Relaxed point defects in Hf2Nb2Rh (I4/mmm)

Each is one defect in a periodic cell, named by the atoms that it adds and removes. Nearby atoms may have rearranged, and its site needn't be the most stable one. Unless it was free, the lattice is the bulk crystal's, which may come from another functional.

Cu in place of one Hf atom (CuHf19Nb20Rh10), relaxed in r2SCAN:
50
Lattice="-4.9676 -1.6559 -8.3325 -3.3117 -9.9351 0 -9.9351 3.3117 0" pbc="T T T"
Rh -11.621 -5.004 -8.331
Rh -8.238 -5 -8.323
Rh -11.626 -1.626 -8.322
Rh -8.245 -1.618 -8.32
Hf -9.933 -3.313 -6.913
Hf -9.937 -9.935 -6.704
Hf -16.558 -6.624 -6.71
Hf -13.247 -6.623 -6.723
Hf -9.935 -6.625 -6.725
Hf -6.624 -6.624 -6.717
Hf -13.247 -3.311 -6.727
Hf -6.626 -3.314 -6.706
Hf -13.246 -0.002 -6.705
Hf -9.935 -0.002 -6.717
Nb -11.603 -8.269 -4.911
Nb -8.28 -8.298 -4.893
Nb -14.894 -4.955 -4.912
Nb -11.581 -4.956 -4.936
Nb -8.3 -4.972 -4.928
Nb -4.965 -4.952 -4.893
Nb -11.565 -1.681 -4.929
Nb -8.273 -1.667 -4.907
Nb -4.968 -1.656 -4.926
Nb -11.607 1.655 -4.893
Nb -6.635 -9.946 -3.401
Nb -13.268 -6.616 -3.406
Nb -9.941 -6.64 -3.408
Nb -6.623 -6.622 -3.401
Nb -13.24 -3.29 -3.41
Nb -9.914 -3.316 -3.42
Nb -6.615 -3.302 -3.41
Nb -3.321 -3.298 -3.406
Nb -9.935 -0.002 -3.403
Nb -6.616 -0.009 -3.405
Cu -4.969 -1.654 -1.692
Hf -8.278 -8.318 -1.579
Hf -4.965 -8.267 -1.608
Hf -11.591 -4.965 -1.619
Hf -8.284 -4.977 -1.621
Hf -4.968 -4.925 -1.583
Hf -11.577 -1.659 -1.62
Hf -8.24 -1.653 -1.589
Hf -1.698 -1.658 -1.575
Hf -8.292 1.659 -1.611
Rh -9.93 -6.628 -0.003
Rh -6.624 -6.623 -0.011
Rh -3.322 -6.622 -0.005
Rh -9.93 -3.302 -0.007
Rh -9.934 0.004 -0.01
Rh -0.007 -0.01 -0.008

Cu in place of one Nb atom (CuHf20Nb19Rh10), relaxed in r2SCAN:
50
Lattice="-4.9676 -1.6559 -8.3325 -3.3117 -9.9351 0 -9.9351 3.3117 0" pbc="T T T"
Rh -14.918 -8.29 -8.327
Rh -11.582 -8.29 -8.323
Rh -8.274 -8.29 -8.327
Rh -14.908 -4.976 -8.324
Rh -11.592 -4.973 -8.326
Rh -8.262 -4.961 -8.322
Rh -14.909 -1.639 -8.325
Rh -11.607 -1.644 -8.322
Rh -8.261 -1.647 -8.323
Hf -9.926 -9.937 -6.729
Hf -16.562 -6.633 -6.741
Hf -13.247 -6.635 -6.715
Hf -9.925 -6.627 -6.71
Hf -6.62 -6.624 -6.706
Hf -13.258 -3.313 -6.711
Hf -9.935 -3.306 -6.704
Hf -6.619 -3.302 -6.727
Hf -13.259 0.004 -6.729
Hf -9.936 -0.001 -6.707
Cu -4.967 -1.653 -5.031
Nb -11.57 -8.287 -4.915
Nb -8.273 -8.291 -4.933
Nb -14.908 -4.991 -4.917
Nb -11.591 -4.971 -4.916
Nb -4.972 -4.957 -4.933
Nb -8.271 -4.949 -4.909
Nb -11.613 -1.651 -4.911
Nb -8.27 -1.653 -4.931
Nb -11.602 1.651 -4.937
Nb -6.634 -9.944 -3.423
Nb -9.931 -6.658 -3.407
Nb -13.281 -6.624 -3.421
Nb -6.624 -6.62 -3.405
Nb -13.248 -3.273 -3.406
Nb -9.899 -3.308 -3.403
Nb -6.613 -3.3 -3.418
Nb -3.326 -3.301 -3.422
Nb -9.937 0 -3.406
Nb -6.612 -0.011 -3.421
Hf -8.281 -8.304 -1.606
Hf -4.965 -8.256 -1.613
Hf -11.587 -4.966 -1.631
Hf -8.28 -4.988 -1.602
Hf -4.965 -4.939 -1.601
Hf -11.573 -1.658 -1.605
Hf -8.256 -1.658 -1.601
Hf -4.97 -1.654 -1.581
Hf -1.685 -1.654 -1.615
Hf -8.298 1.657 -1.613
Rh -3.317 -9.936 -0.011

Cu in place of one Rh atom (CuHf20Nb20Rh9), relaxed in r2SCAN:
50
Lattice="-4.9676 -1.6559 -8.3325 -3.3117 -9.9351 0 -9.9351 3.3117 0" pbc="T T T"
Rh -14.891 -8.28 -8.331
Rh -11.607 -8.264 -8.331
Rh -14.887 -4.953 -8.33
Hf -9.944 -9.927 -6.729
Hf -16.549 -6.616 -6.726
Hf -13.25 -6.621 -6.72
Hf -9.94 -6.628 -6.719
Hf -6.622 -6.625 -6.723
Hf -13.242 -3.31 -6.719
Hf -9.931 -3.317 -6.721
Hf -6.631 -3.321 -6.728
Hf -13.236 -0.009 -6.729
Hf -9.934 0 -6.72
Nb -11.594 -8.279 -4.916
Nb -8.279 -8.286 -4.927
Nb -14.902 -4.966 -4.916
Nb -11.591 -4.969 -4.916
Nb -8.281 -4.973 -4.923
Nb -4.965 -4.965 -4.929
Nb -11.588 -1.657 -4.922
Nb -8.275 -1.656 -4.928
Nb -4.966 -1.655 -4.941
Nb -11.594 1.655 -4.923
Nb -6.62 -9.935 -3.41
Nb -13.249 -6.624 -3.392
Nb -9.939 -6.624 -3.405
Nb -6.627 -6.622 -3.411
Nb -13.249 -3.314 -3.404
Nb -9.934 -3.306 -3.41
Nb -6.623 -3.31 -3.417
Nb -3.312 -3.313 -3.416
Nb -9.935 0.006 -3.406
Nb -6.621 0 -3.416
Hf -8.28 -8.28 -1.613
Hf -4.978 -8.27 -1.604
Hf -11.583 -4.958 -1.605
Hf -8.283 -4.963 -1.611
Hf -4.972 -4.969 -1.614
Hf -11.592 -1.655 -1.61
Hf -8.275 -1.652 -1.613
Hf -4.964 -1.659 -1.613
Hf -1.666 -1.664 -1.607
Hf -8.27 1.647 -1.603
Rh -3.31 -6.614 0
Rh -6.623 -3.312 0
Rh -3.327 -3.326 -0.002
Rh -9.937 -0.01 0
Rh -6.607 -0.016 -0.002
Rh -3.323 0.001 -0.001
Cu 0 0 0

Sr in place of one Hf atom (Hf19Nb20Rh10Sr), relaxed in r2SCAN:
50
Lattice="-4.9676 -1.6559 -8.3325 -3.3117 -9.9351 0 -9.9351 3.3117 0" pbc="T T T"
Rh -11.691 -5.077 -8.262
Rh -8.16 -5.071 -8.266
Rh -11.7 -1.551 -8.267
Rh -8.168 -1.537 -8.269
Hf -9.924 -9.916 -6.725
Hf -16.549 -6.62 -6.722
Hf -13.246 -6.637 -6.715
Hf -9.923 -6.605 -6.722
Hf -6.61 -6.63 -6.718
Hf -13.241 -3.318 -6.717
Hf -9.938 -3.301 -6.671
Hf -6.635 -3.308 -6.731
Hf -13.252 0.006 -6.725
Hf -9.934 -0.006 -6.727
Nb -4.965 -1.653 -4.96
Nb -11.587 -8.27 -4.94
Nb -8.267 -8.287 -4.918
Nb -14.89 -4.967 -4.933
Nb -11.585 -4.967 -4.897
Nb -8.281 -4.961 -4.923
Nb -4.972 -4.955 -4.923
Nb -11.587 -1.662 -4.926
Nb -8.265 -1.645 -4.911
Nb -11.597 1.651 -4.919
Nb -6.563 -9.881 -3.486
Nb -6.675 -3.357 -3.48
Nb -3.255 -3.366 -3.485
Nb -6.664 0.06 -3.483
Nb -13.236 -6.612 -3.407
Nb -9.937 -6.613 -3.406
Nb -6.619 -6.62 -3.408
Nb -13.231 -3.314 -3.405
Nb -9.936 -3.315 -3.39
Nb -9.931 0.002 -3.407
Hf -4.954 -8.279 -1.621
Hf -8.271 -8.221 -1.608
Hf -11.585 -4.966 -1.6
Hf -8.281 -4.963 -1.614
Hf -4.964 -5.022 -1.608
Hf -11.588 -1.661 -1.614
Hf -8.329 -1.651 -1.601
Hf -1.593 -1.653 -1.611
Hf -8.269 1.667 -1.625
Sr -4.961 -1.656 -1.505
Rh -13.22 -6.626 -0.012
Rh -9.93 -6.602 -0.003
Rh -6.616 -6.618 -0.009
Rh -3.312 -6.642 -0.004
Rh -9.949 -3.307 -0.002
Rh -9.93 0.005 -0.008

Sr in place of one Nb atom (Hf20Nb19Rh10Sr), relaxed in r2SCAN:
50
Lattice="-4.9676 -1.6559 -8.3325 -3.3117 -9.9351 0 -9.9351 3.3117 0" pbc="T T T"
Rh -11.594 -8.265 -8.33
Rh -14.879 -4.958 -8.326
Rh -11.585 -4.972 -8.33
Rh -8.275 -4.974 -8.33
Rh -11.583 -1.667 -8.329
Hf -9.992 -9.87 -6.782
Hf -16.492 -6.562 -6.796
Hf -6.684 -3.369 -6.789
Hf -13.185 -0.064 -6.785
Hf -13.224 -6.625 -6.711
Hf -9.926 -6.603 -6.713
Hf -6.618 -6.621 -6.707
Hf -13.242 -3.326 -6.712
Hf -9.947 -3.308 -6.692
Hf -9.931 -0.001 -6.716
Nb -11.588 -8.267 -4.918
Nb -8.28 -8.259 -4.934
Nb -14.887 -4.966 -4.921
Nb -11.586 -4.968 -4.926
Nb -8.281 -4.967 -4.909
Nb -4.958 -4.985 -4.931
Nb -11.584 -1.662 -4.91
Nb -8.294 -1.658 -4.931
Sr -4.964 -1.655 -4.921
Nb -11.567 1.661 -4.942
Nb -6.539 -9.825 -3.382
Nb -13.254 -6.607 -3.424
Nb -9.942 -6.633 -3.406
Nb -6.621 -6.618 -3.39
Nb -6.701 -3.413 -3.374
Nb -3.203 -3.392 -3.373
Nb -13.228 -3.293 -3.406
Nb -9.914 -3.319 -3.395
Nb -9.931 0.001 -3.395
Nb -6.721 0.088 -3.375
Hf -8.283 -8.279 -1.604
Hf -4.934 -8.246 -1.604
Hf -11.59 -4.966 -1.634
Hf -8.305 -4.992 -1.582
Hf -4.957 -4.963 -1.605
Hf -11.554 -1.678 -1.579
Hf -8.264 -1.656 -1.604
Hf -1.652 -1.639 -1.629
Hf -8.31 1.689 -1.605
Hf -4.955 -1.656 -1.539
Rh -13.252 -6.616 -0.019
Rh -9.926 -6.63 -0.001
Rh -3.307 -6.604 0
Rh -9.929 -0.009 -0.001
Rh -3.316 0.014 -0.004

Sr in place of one Rh atom (Hf20Nb20Rh9Sr), relaxed in r2SCAN:
50
Lattice="-4.9676 -1.6559 -8.3325 -3.3117 -9.9351 0 -9.9351 3.3117 0" pbc="T T T"
Rh -14.878 -8.27 -8.328
Rh -11.633 -8.236 -8.328
Rh -14.857 -4.931 -8.33
Rh -14.898 -1.677 -8.33
Hf -10.038 -9.832 -6.669
Hf -13.238 -6.613 -6.712
Hf -9.944 -6.617 -6.723
Hf -6.619 -6.626 -6.724
Hf -16.453 -6.527 -6.665
Hf -6.723 -3.411 -6.662
Hf -13.238 -3.317 -6.722
Hf -9.942 -3.323 -6.726
Hf -13.144 -0.095 -6.666
Hf -9.934 0.002 -6.72
Nb -4.967 -1.652 -4.97
Nb -11.611 -8.255 -4.911
Nb -8.275 -8.281 -4.927
Nb -11.588 -4.966 -4.933
Nb -8.303 -4.994 -4.915
Nb -4.966 -4.968 -4.929
Nb -14.878 -4.943 -4.91
Nb -11.569 -1.678 -4.913
Nb -8.284 -1.651 -4.929
Nb -11.591 1.652 -4.921
Nb -6.623 -9.931 -3.411
Nb -13.248 -6.627 -3.362
Nb -9.931 -6.628 -3.404
Nb -6.646 -6.601 -3.419
Nb -13.249 -3.311 -3.404
Nb -9.912 -3.285 -3.418
Nb -6.627 -3.313 -3.4
Nb -3.337 -3.337 -3.422
Nb -9.939 0.002 -3.406
Nb -6.603 -0.024 -3.422
Hf -5.07 -8.185 -1.666
Hf -11.491 -4.868 -1.671
Hf -1.761 -1.752 -1.668
Hf -8.177 1.552 -1.663
Hf -8.281 -8.281 -1.613
Hf -8.272 -4.956 -1.606
Hf -4.977 -4.962 -1.611
Hf -11.596 -1.654 -1.609
Hf -8.271 -1.662 -1.61
Hf -4.976 -1.667 -1.621
Rh -3.317 -6.602 -0.002
Rh -6.623 -3.312 0
Rh -3.358 -3.348 -0.002
Rh -6.581 -0.043 -0.004
Rh -3.337 -0.009 -0.005
Sr 0 0 0

Au in place of one Hf atom (AuHf19Nb20Rh10), relaxed in r2SCAN:
50
Lattice="-4.9676 -1.6559 -8.3325 -3.3117 -9.9351 0 -9.9351 3.3117 0" pbc="T T T"
Rh -11.662 -5.05 -8.307
Rh -8.194 -5.044 -8.299
Rh -11.67 -1.588 -8.298
Rh -8.208 -1.573 -8.296
Hf -9.932 -3.312 -6.93
Hf -9.929 -9.924 -6.703
Hf -16.557 -6.623 -6.711
Hf -13.253 -6.634 -6.718
Hf -9.933 -6.623 -6.725
Hf -6.612 -6.631 -6.713
Hf -13.245 -3.314 -6.727
Hf -6.625 -3.312 -6.709
Hf -13.255 0.005 -6.704
Hf -9.936 -0.003 -6.718
Nb -11.608 -8.264 -4.911
Nb -8.278 -8.303 -4.889
Nb -14.889 -4.952 -4.912
Nb -11.579 -4.955 -4.939
Nb -8.302 -4.976 -4.934
Nb -4.964 -4.947 -4.891
Nb -11.561 -1.686 -4.934
Nb -8.267 -1.666 -4.91
Nb -4.968 -1.654 -4.939
Nb -11.615 1.657 -4.891
Nb -6.609 -9.914 -3.419
Nb -13.268 -6.613 -3.402
Nb -9.946 -6.639 -3.406
Nb -6.622 -6.622 -3.397
Nb -13.234 -3.292 -3.409
Nb -9.915 -3.32 -3.421
Nb -6.642 -3.333 -3.432
Nb -3.29 -3.327 -3.425
Nb -9.937 -0.002 -3.4
Nb -6.648 0.018 -3.424
Au -4.971 -1.658 -1.706
Hf -8.282 -8.316 -1.575
Hf -4.957 -8.256 -1.607
Hf -11.59 -4.965 -1.618
Hf -8.293 -4.987 -1.623
Hf -4.966 -4.926 -1.579
Hf -11.566 -1.668 -1.622
Hf -8.242 -1.656 -1.588
Hf -1.699 -1.656 -1.571
Hf -8.304 1.667 -1.61
Rh -9.93 -6.628 -0.001
Rh -6.627 -6.622 -0.009
Rh -3.32 -6.62 -0.004
Rh -9.928 -3.301 -0.004
Rh -9.933 0.002 -0.01
Rh -0.008 -0.01 -0.007

Au in place of one Nb atom (AuHf20Nb19Rh10), relaxed in r2SCAN:
50
Lattice="-4.9676 -1.6559 -8.3325 -3.3117 -9.9351 0 -9.9351 3.3117 0" pbc="T T T"
Rh -14.92 -8.29 -8.317
Rh -11.586 -8.277 -8.316
Rh -8.27 -8.294 -8.317
Rh -14.892 -4.962 -8.316
Rh -11.581 -4.963 -8.326
Rh -8.271 -4.962 -8.32
Rh -11.588 -1.657 -8.32
Rh -14.905 -1.628 -8.313
Rh -8.254 -1.649 -8.32
Hf -9.952 -9.902 -6.761
Hf -16.522 -6.599 -6.775
Hf -6.648 -3.331 -6.761
Hf -13.22 -0.029 -6.761
Hf -13.233 -6.632 -6.707
Hf -9.918 -6.617 -6.703
Hf -6.617 -6.621 -6.694
Hf -13.253 -3.317 -6.703
Hf -9.936 -3.301 -6.706
Hf -9.929 0.001 -6.699
Au -4.96 -1.652 -5.079
Nb -11.567 -8.279 -4.906
Nb -8.269 -8.282 -4.931
Nb -14.898 -4.989 -4.907
Nb -11.587 -4.968 -4.915
Nb -4.965 -4.961 -4.929
Nb -8.271 -4.946 -4.897
Nb -11.606 -1.652 -4.9
Nb -8.27 -1.65 -4.928
Nb -11.588 1.656 -4.936
Nb -6.601 -9.908 -3.404
Nb -13.271 -6.623 -3.412
Nb -9.924 -6.65 -3.4
Nb -6.623 -6.616 -3.396
Nb -13.245 -3.275 -3.399
Nb -9.898 -3.301 -3.396
Nb -6.64 -3.33 -3.397
Nb -3.289 -3.333 -3.4
Nb -9.932 0 -3.398
Nb -6.639 0.021 -3.4
Hf -8.277 -8.299 -1.604
Hf -4.956 -8.251 -1.609
Hf -11.583 -4.962 -1.64
Hf -8.284 -4.984 -1.588
Hf -4.963 -4.939 -1.6
Hf -11.567 -1.661 -1.589
Hf -8.251 -1.653 -1.6
Hf -4.964 -1.653 -1.609
Hf -1.679 -1.652 -1.624
Hf -8.295 1.665 -1.61
Rh -13.25 -6.621 -0.013

Au in place of one Rh atom (AuHf20Nb20Rh9), relaxed in r2SCAN:
50
Lattice="-4.9676 -1.6559 -8.3325 -3.3117 -9.9351 0 -9.9351 3.3117 0" pbc="T T T"
Rh -14.869 -8.281 -8.331
Rh -11.596 -8.265 -8.331
Rh -14.889 -4.964 -8.33
Hf -9.969 -9.899 -6.708
Hf -16.521 -6.592 -6.705
Hf -13.245 -6.622 -6.719
Hf -9.939 -6.623 -6.72
Hf -6.621 -6.626 -6.723
Hf -13.244 -3.316 -6.72
Hf -9.937 -3.316 -6.722
Hf -6.658 -3.346 -6.708
Hf -13.211 -0.035 -6.709
Hf -9.934 0.001 -6.72
Nb -4.967 -1.654 -4.95
Nb -11.6 -8.27 -4.911
Nb -8.277 -8.281 -4.929
Nb -14.891 -4.965 -4.91
Nb -11.593 -4.972 -4.913
Nb -8.287 -4.978 -4.922
Nb -4.966 -4.969 -4.931
Nb -11.584 -1.665 -4.921
Nb -8.281 -1.655 -4.93
Nb -11.587 1.656 -4.92
Nb -6.627 -9.935 -3.412
Nb -13.248 -6.625 -3.382
Nb -9.933 -6.624 -3.402
Nb -6.63 -6.614 -3.412
Nb -13.248 -3.31 -3.401
Nb -9.928 -3.302 -3.411
Nb -6.621 -3.307 -3.42
Nb -3.323 -3.315 -3.422
Nb -9.937 0.001 -3.403
Nb -6.615 -0.01 -3.421
Hf -8.28 -8.28 -1.612
Hf -5.003 -8.244 -1.624
Hf -8.277 -4.963 -1.61
Hf -4.971 -4.963 -1.613
Hf -11.557 -4.934 -1.625
Hf -11.593 -1.653 -1.61
Hf -8.276 -1.656 -1.613
Hf -4.97 -1.657 -1.613
Hf -1.694 -1.687 -1.627
Hf -8.246 1.62 -1.624
Rh -3.31 -6.592 0
Rh -6.623 -3.312 0
Rh -3.326 -3.315 -0.002
Rh -9.937 -0.031 0
Rh -6.619 -0.014 -0.002
Rh -3.345 0.001 -0.002
Au 0 0 0

Y in place of one Hf atom (Hf19Nb20Rh10Y), relaxed in r2SCAN:
50
Lattice="-4.9676 -1.6559 -8.3325 -3.3117 -9.9351 0 -9.9351 3.3117 0" pbc="T T T"
Rh -14.908 -4.966 -8.331
Rh -11.64 -5.023 -8.294
Rh -8.216 -5.019 -8.296
Rh -11.647 -1.6 -8.296
Rh -8.218 -1.592 -8.298
Hf -9.928 -9.925 -6.724
Hf -16.552 -6.62 -6.722
Hf -13.243 -6.629 -6.718
Hf -9.926 -6.611 -6.72
Hf -6.615 -6.625 -6.72
Hf -13.242 -3.315 -6.718
Hf -9.936 -3.305 -6.681
Hf -6.629 -3.308 -6.726
Hf -13.248 0.003 -6.724
Hf -9.933 -0.003 -6.723
Nb -11.585 -8.274 -4.932
Nb -8.272 -8.281 -4.923
Nb -14.895 -4.968 -4.929
Nb -11.587 -4.968 -4.906
Nb -8.277 -4.964 -4.921
Nb -4.967 -4.962 -4.924
Nb -11.59 -1.657 -4.921
Nb -4.963 -1.654 -4.942
Nb -8.271 -1.649 -4.916
Nb -11.59 1.655 -4.923
Nb -6.586 -9.902 -3.451
Nb -13.236 -6.616 -3.408
Nb -9.933 -6.615 -3.407
Nb -6.619 -6.62 -3.409
Nb -13.237 -3.312 -3.406
Nb -9.934 -3.311 -3.397
Nb -6.65 -3.337 -3.448
Nb -3.276 -3.341 -3.45
Nb -9.93 0.003 -3.408
Nb -6.646 0.035 -3.449
Hf -4.958 -8.278 -1.616
Hf -8.273 -8.244 -1.612
Hf -11.585 -4.966 -1.604
Hf -8.276 -4.963 -1.611
Hf -4.962 -4.998 -1.612
Hf -11.587 -1.656 -1.611
Hf -8.306 -1.652 -1.608
Hf -1.615 -1.652 -1.614
Hf -8.27 1.662 -1.617
Y -4.959 -1.653 -1.547
Rh -13.231 -6.623 -0.005
Rh -9.931 -6.611 0
Rh -6.616 -6.619 -0.002
Rh -3.308 -6.633 0
Rh -9.931 0.005 -0.002

Y in place of one Nb atom (Hf20Nb19Rh10Y), relaxed in r2SCAN:
50
Lattice="-4.9676 -1.6559 -8.3325 -3.3117 -9.9351 0 -9.9351 3.3117 0" pbc="T T T"
Rh -11.601 -8.268 -8.331
Rh -14.885 -4.959 -8.329
Hf -9.986 -9.888 -6.771
Hf -16.513 -6.576 -6.779
Hf -6.674 -3.36 -6.777
Hf -13.201 -0.051 -6.772
Hf -13.237 -6.624 -6.712
Hf -9.935 -6.615 -6.714
Hf -6.624 -6.623 -6.709
Hf -13.245 -3.32 -6.714
Hf -9.944 -3.313 -6.707
Hf -9.936 -0.003 -6.717
Nb -11.602 -8.27 -4.918
Nb -8.285 -8.288 -4.931
Nb -14.893 -4.959 -4.921
Nb -11.59 -4.969 -4.924
Nb -8.289 -4.978 -4.915
Nb -4.964 -4.96 -4.929
Nb -11.58 -1.667 -4.914
Nb -8.272 -1.661 -4.93
Y -4.971 -1.657 -4.92
Nb -11.601 1.658 -4.936
Nb -6.553 -9.843 -3.389
Nb -13.255 -6.61 -3.42
Nb -9.947 -6.632 -3.409
Nb -6.625 -6.621 -3.396
Nb -6.694 -3.403 -3.384
Nb -3.221 -3.385 -3.382
Nb -13.233 -3.3 -3.409
Nb -9.923 -3.322 -3.402
Nb -9.935 -0.001 -3.401
Nb -6.713 0.075 -3.382
Hf -8.287 -8.279 -1.607
Hf -4.945 -8.257 -1.607
Hf -11.593 -4.969 -1.627
Hf -8.301 -4.988 -1.591
Hf -4.962 -4.969 -1.607
Hf -11.565 -1.675 -1.589
Hf -8.273 -1.66 -1.607
Hf -4.962 -1.658 -1.579
Hf -1.653 -1.644 -1.625
Hf -8.307 1.68 -1.607
Rh -3.319 -9.931 -0.006
Rh -9.932 -6.629 -0.003
Rh -3.311 -6.611 -0.002
Rh -6.622 -3.316 -0.002
Rh -3.317 -3.32 -0.002
Rh -9.934 -0.009 -0.002
Rh -6.615 -0.014 0
Rh -3.321 0.004 -0.008

Y in place of one Rh atom (Hf20Nb20Rh9Y), relaxed in r2SCAN:
50
Lattice="-4.9676 -1.6559 -8.3325 -3.3117 -9.9351 0 -9.9351 3.3117 0" pbc="T T T"
Rh -14.886 -8.267 -8.325
Rh -11.643 -8.232 -8.326
Rh -14.852 -4.922 -8.328
Rh -14.897 -1.668 -8.33
Hf -10.031 -9.836 -6.689
Hf -13.235 -6.614 -6.696
Hf -9.946 -6.615 -6.719
Hf -6.62 -6.627 -6.722
Hf -16.454 -6.533 -6.682
Hf -6.718 -3.406 -6.682
Hf -13.238 -3.322 -6.718
Hf -9.944 -3.321 -6.726
Hf -13.147 -0.09 -6.685
Hf -9.933 0.005 -6.719
Nb -4.964 -1.653 -5.038
Nb -11.605 -8.261 -4.9
Nb -8.275 -8.281 -4.93
Nb -11.586 -4.966 -4.915
Nb -8.3 -4.989 -4.916
Nb -4.966 -4.972 -4.93
Nb -14.883 -4.948 -4.9
Nb -11.572 -1.673 -4.915
Nb -8.284 -1.65 -4.931
Nb -11.59 1.652 -4.912
Nb -6.624 -9.932 -3.421
Nb -9.93 -6.63 -3.402
Nb -6.642 -6.606 -3.417
Nb -13.249 -3.307 -3.402
Nb -9.914 -3.291 -3.416
Nb -6.628 -3.313 -3.417
Nb -3.331 -3.331 -3.433
Nb -9.939 0.001 -3.403
Nb -6.609 -0.018 -3.432
Nb -13.25 -6.627 -3.294
Hf -11.496 -4.873 -1.651
Hf -1.76 -1.746 -1.65
Hf -8.281 -8.285 -1.614
Hf -5.067 -8.189 -1.648
Hf -8.27 -4.958 -1.606
Hf -4.976 -4.957 -1.615
Hf -11.594 -1.653 -1.61
Hf -8.269 -1.664 -1.614
Hf -4.98 -1.665 -1.636
Hf -8.183 1.557 -1.644
Rh -3.318 -6.611 -0.003
Rh -3.362 -3.357 -0.005
Rh -6.623 -3.312 0
Rh -6.571 -0.047 -0.006
Rh -3.329 -0.012 -0.007
Y 0 0 0

Re in place of one Hf atom (Hf19Nb20ReRh10), relaxed in r2SCAN:
50
Lattice="-4.9676 -1.6559 -8.3325 -3.3117 -9.9351 0 -9.9351 3.3117 0" pbc="T T T"
Rh -14.887 -8.276 -8.329
Rh -11.595 -8.272 -8.323
Rh -8.282 -8.273 -8.329
Rh -14.891 -4.947 -8.328
Rh -14.897 -1.653 -8.329
Hf -9.921 -3.318 -6.856
Hf -9.937 -9.934 -6.72
Hf -16.553 -6.617 -6.723
Hf -13.246 -6.613 -6.716
Hf -9.936 -6.631 -6.714
Hf -6.619 -6.62 -6.708
Hf -13.238 -3.303 -6.716
Hf -6.616 -3.316 -6.72
Hf -13.235 -0.001 -6.721
Hf -9.93 0.005 -6.709
Nb -11.578 -4.957 -4.953
Nb -4.964 -1.653 -4.952
Nb -11.591 -8.286 -4.891
Nb -8.275 -8.29 -4.906
Nb -14.904 -4.961 -4.891
Nb -8.274 -4.964 -4.911
Nb -4.961 -4.954 -4.906
Nb -11.572 -1.654 -4.915
Nb -8.272 -1.663 -4.929
Nb -11.597 1.657 -4.908
Nb -13.248 -6.626 -3.412
Nb -9.922 -6.622 -3.411
Nb -6.619 -6.618 -3.388
Nb -13.246 -3.301 -3.412
Nb -9.925 -3.3 -3.43
Nb -9.932 0.003 -3.396
Nb -6.668 -9.978 -3.337
Nb -6.572 -3.26 -3.341
Nb -3.356 -3.261 -3.335
Nb -6.571 -0.045 -3.337
Re -4.966 -1.656 -1.868
Hf -8.275 -8.289 -1.577
Hf -4.959 -8.274 -1.6
Hf -11.584 -4.963 -1.624
Hf -8.28 -4.961 -1.607
Hf -4.964 -4.948 -1.579
Hf -11.58 -1.658 -1.606
Hf -8.259 -1.652 -1.589
Hf -1.671 -1.656 -1.579
Hf -8.278 1.664 -1.602
Rh -6.611 -3.3 -0.027
Rh -3.307 -3.321 -0.017
Rh -6.608 -0.011 -0.021
Rh -3.315 0 -0.023
Rh -9.934 3.307 -0.004

Re in place of one Nb atom (Hf20Nb19ReRh10), relaxed in r2SCAN:
50
Lattice="-4.9676 -1.6559 -8.3325 -3.3117 -9.9351 0 -9.9351 3.3117 0" pbc="T T T"
Rh -14.912 -8.284 -8.328
Rh -11.583 -8.287 -8.329
Rh -8.278 -8.286 -8.328
Rh -14.907 -4.975 -8.33
Rh -8.27 -1.654 -8.331
Rh -4.971 -1.656 -8.324
Rh -14.904 -1.646 -8.328
Hf -9.912 -9.954 -6.695
Hf -16.579 -6.647 -6.698
Hf -13.249 -6.63 -6.722
Hf -9.932 -6.626 -6.721
Hf -6.621 -6.626 -6.721
Hf -13.251 -3.314 -6.722
Hf -9.934 -3.31 -6.719
Hf -6.602 -3.29 -6.695
Hf -13.271 0.021 -6.695
Hf -9.936 0 -6.719
Re -4.967 -1.656 -4.984
Nb -11.585 -8.279 -4.918
Nb -8.275 -8.269 -4.926
Nb -14.9 -4.978 -4.918
Nb -11.592 -4.97 -4.92
Nb -8.28 -4.963 -4.92
Nb -4.97 -4.981 -4.927
Nb -11.599 -1.658 -4.921
Nb -8.291 -1.654 -4.925
Nb -11.58 1.652 -4.923
Nb -6.661 -9.976 -3.436
Nb -13.258 -6.628 -3.401
Nb -9.927 -6.634 -3.407
Nb -6.623 -6.622 -3.409
Nb -13.253 -3.299 -3.407
Nb -9.924 -3.305 -3.409
Nb -6.587 -3.268 -3.437
Nb -3.355 -3.273 -3.438
Nb -9.935 0.002 -3.408
Nb -6.581 -0.035 -3.437
Hf -8.276 -8.286 -1.611
Hf -4.974 -8.276 -1.608
Hf -11.588 -4.965 -1.612
Hf -8.273 -4.967 -1.615
Hf -4.969 -4.957 -1.611
Hf -11.593 -1.65 -1.615
Hf -8.274 -1.653 -1.61
Hf -4.97 -1.653 -1.604
Hf -1.667 -1.66 -1.604
Hf -8.276 1.65 -1.608
Rh -6.624 -3.313 -0.003
Rh -3.304 -3.305 0
Rh -6.632 0.007 0
